Relaxed surfaces of Ni3GaSi2 (P6/mmm)

Miller indices refer to the conventional cell with roughly a = 4.8 Å, c = 3.7 Å. A slab's termination, or an adsorbate's site, needn't be the most stable one. Unless it was free, the lattice is the bulk crystal's, which may come from another functional.

A (10-10) slab (4 Ga, 12 Ni and 8 Si atoms), relaxed in r2SCAN with the first 12 atoms held:
24
Lattice="3.7476 0 0 0 4.8874 0 0 0 29.4997" pbc="T T F"
Ni 0 0 11.223
Ga 0 2.444 11.223
Si 1.874 0 12.634
Ni 0 1.222 13.339
Ni 0 3.666 13.339
Si 1.874 2.444 14.044
Ga 0 0 15.455
Ni 0 2.444 15.455
Si 1.874 2.444 16.866
Ni 0 1.222 17.572
Ni 0 3.666 17.572
Si 1.874 0 18.277
Ga 0 0 6.919
Ni 0 2.444 7.005
Si 1.874 2.444 8.28
Ni 0 1.224 9.117
Ni 0 3.663 9.117
Si 1.874 0 9.766
Ni 0 0 19.683
Ga 0 2.444 19.672
Si 1.874 0 21.197
Ni 0 1.249 21.782
Ni 0 3.638 21.782
Si 1.874 2.444 22.191

A (10-10) slab (8 Ga, 24 Ni and 16 Si atoms), relaxed in r2SCAN:
48
Lattice="4.8874 0 0 0 7.4951 0 0 0 30.9106" pbc="T T F"
Ga 0 0 6.949
Ni 2.444 0 7.099
Si 2.444 1.875 8.371
Si 2.444 5.62 8.371
Ni 1.254 3.748 9.064
Ni 3.634 3.748 9.064
Ni 1.226 0 9.188
Ni 3.662 0 9.188
Si 0 1.905 9.71
Si 0 5.59 9.71
Ni 0 0 11.248
Ni 0 3.748 11.209
Ga 2.444 3.748 11.168
Ga 2.444 0 11.257
Si 0 1.881 12.606
Si 0 5.614 12.606
Ni 1.23 3.748 13.325
Ni 3.658 3.748 13.325
Ni 1.218 0 13.357
Ni 3.669 0 13.357
Si 2.444 1.874 14.041
Si 2.444 5.621 14.041
Ga 0 3.748 15.434
Ni 2.444 3.748 15.449
Ga 0 0 15.477
Ni 2.444 0 15.462
Si 2.444 1.873 16.869
Si 2.444 5.622 16.869
Ni 1.23 0 17.585
Ni 3.658 0 17.585
Ni 1.218 3.748 17.554
Ni 3.669 3.748 17.554
Si 0 1.867 18.304
Si 0 5.628 18.304
Ni 0 0 19.701
Ga 2.444 0 19.743
Ni 0 3.748 19.663
Ga 2.444 3.748 19.654
Si 0 1.842 21.201
Si 0 5.653 21.201
Ni 1.226 3.748 21.723
Ni 3.662 3.748 21.723
Ni 1.254 0 21.846
Ni 3.634 0 21.846
Si 2.444 1.872 22.54
Si 2.444 5.623 22.54
Ni 2.444 3.748 23.811
Ga 0 3.748 23.961

A (0001) slab (4 Ga, 12 Ni and 8 Si atoms), relaxed in r2SCAN with the first 12 atoms held:
24
Lattice="4.8874 0 0 -2.4437 4.2327 0 0 0 27.0965" pbc="T T F"
Ga 0 0 10.738
Ni 2.444 0 10.738
Ni -1.222 2.116 10.738
Ni 1.222 2.116 10.738
Si 2.444 1.411 12.611
Si 0 2.822 12.611
Ga 0 0 14.485
Ni 2.444 0 14.485
Ni -1.222 2.116 14.485
Ni 1.222 2.116 14.485
Si 2.444 1.411 16.359
Si 0 2.822 16.359
Ga 0 0 6.785
Ni 2.444 0 7.115
Ni -1.222 2.116 7.115
Ni 1.222 2.116 7.115
Si 2.444 1.411 8.871
Si 0 2.822 8.871
Ni 2.444 0 18.216
Ni -1.222 2.116 18.216
Ni 1.222 2.116 18.216
Ga 0 0 18.34
Si 2.444 1.411 20.126
Si 0 2.822 20.126

A (20-21) slab (6 Ga, 18 Ni and 12 Si atoms), relaxed in r2SCAN:
36
Lattice="4.8874 0 0 2.4437 8.6077 0 0 0 23.8082" pbc="T T F"
Si 4.887 0.29 7.094
Ga 4.887 6.581 7.157
Ni 2.444 6.665 7.307
Ni 1.251 2.243 7.401
Ni 3.637 2.243 7.401
Si 2.444 4.237 7.527
Si 4.887 3.596 8.698
Ga 2.444 1.092 9.081
Ni 3.662 5.542 9.123
Ni 6.113 5.542 9.123
Ni 4.887 1.255 9.229
Si 2.444 7.516 9.423
Si 4.887 6.766 10.696
Ga 2.444 4.428 10.928
Ni 4.887 4.431 10.922
Ni 1.226 0.121 11.002
Ni 3.661 0.121 11.002
Si 4.887 2.108 11.337
Si 2.444 1.438 12.471
Ni 1.218 3.424 12.806
Ni 3.67 3.424 12.806
Ga 2.444 7.725 12.88
Ni 4.887 7.722 12.886
Si 4.887 5.387 13.113
Si 2.444 4.638 14.385
Ni 2.444 2.29 14.579
Ga 4.887 2.454 14.728
Ni 3.662 6.611 14.685
Ni 6.113 6.611 14.685
Si 4.887 8.557 15.11
Si 2.444 7.916 16.281
Ni 1.193 1.303 16.407
Ni 3.694 1.303 16.407
Ni 2.444 5.488 16.501
Si 2.444 3.256 16.714
Ga 4.887 5.573 16.651

A (30-31) slab (16 Ga, 48 Ni and 32 Si atoms), relaxed in r2SCAN:
96
Lattice="4.8874 0 0 0 24.0261 0 0 0 24.5433" pbc="T T F"
Ga 0 23.959 6.889
Ni 2.444 23.987 7.028
Si 2.444 21.785 7.604
Si 0 17.828 7.742
Ni 1.247 19.809 7.749
Ni 3.64 19.809 7.749
Si 2.444 5.784 7.75
Ni 1.201 7.742 7.762
Ni 3.686 7.742 7.762
Si 0 9.66 7.875
Ga 0 3.493 8.209
Ga 2.444 15.534 8.172
Ni 2.444 3.623 8.299
Ni 0 15.656 8.303
Si 2.444 9.361 8.799
Si 0 21.353 8.849
Si 2.444 1.339 8.856
Ni 1.188 11.328 8.939
Ni 3.7 11.328 8.939
Si 0 13.337 8.9
Ni 1.226 23.342 9.009
Ni 3.662 23.342 9.009
Ga 0 6.904 9.608
Ga 2.444 18.936 9.579
Ni 2.444 7.094 9.711
Ni 0 19.118 9.7
Si 2.444 12.817 10.164
Si 0 0.784 10.311
Ni 1.226 2.777 10.304
Ni 3.661 2.777 10.304
Si 2.444 4.786 10.267
Ni 1.218 14.825 10.29
Ni 3.67 14.825 10.29
Si 0 16.82 10.261
Ga 0 10.532 10.903
Ni 2.444 10.523 10.914
Ni 0 22.51 10.928
Ga 2.444 22.52 10.94
Si 0 4.274 11.632
Ni 1.226 6.256 11.633
Ni 3.662 6.256 11.633
Si 2.444 8.287 11.638
Si 2.444 16.288 11.632
Ni 1.226 18.279 11.615
Ni 3.662 18.279 11.615
Si 0 20.287 11.655
Ni 2.444 13.996 12.23
Ni 0 2.049 12.313
Ga 2.444 2.027 12.289
Ga 0 14.018 12.254
Si 0 7.757 12.905
Ni 1.218 9.789 12.91
Ni 3.669 9.789 12.91
Si 2.444 11.771 12.911
Si 2.444 19.784 12.888
Ni 1.218 21.792 12.928
Ni 3.67 21.792 12.928
Si 0 23.783 12.911
Ni 0 5.522 13.63
Ga 2.444 5.513 13.64
Ga 0 17.551 13.604
Ni 2.444 17.561 13.615
Ni 1.218 13.268 14.24
Ni 3.67 13.268 14.24
Si 2.444 15.261 14.232
Ni 1.226 1.22 14.254
Ni 3.661 1.22 14.254
Si 0 11.259 14.276
Si 2.444 23.251 14.282
Si 0 3.228 14.38
Ni 0 8.951 14.833
Ni 2.444 20.953 14.843
Ga 2.444 9.141 14.936
Ga 0 21.135 14.964
Ni 1.218 16.729 15.534
Ni 3.669 16.729 15.534
Si 2.444 2.708 15.644
Ni 1.256 4.717 15.604
Ni 3.631 4.717 15.604
Si 0 6.683 15.744
Si 0 14.706 15.688
Si 2.444 18.718 15.695
Ni 2.444 0.389 16.24
Ni 0 12.422 16.244
Ga 2.444 12.552 16.334
Ga 0 0.511 16.371
Si 2.444 6.385 16.668
Ni 1.242 8.303 16.781
Ni 3.645 8.303 16.781
Si 0 10.261 16.793
Ni 1.196 20.262 16.794
Ni 3.691 20.262 16.794
Si 2.444 22.243 16.801
Si 0 18.286 16.94
Ni 0 16.084 17.515
Ga 2.444 16.112 17.654
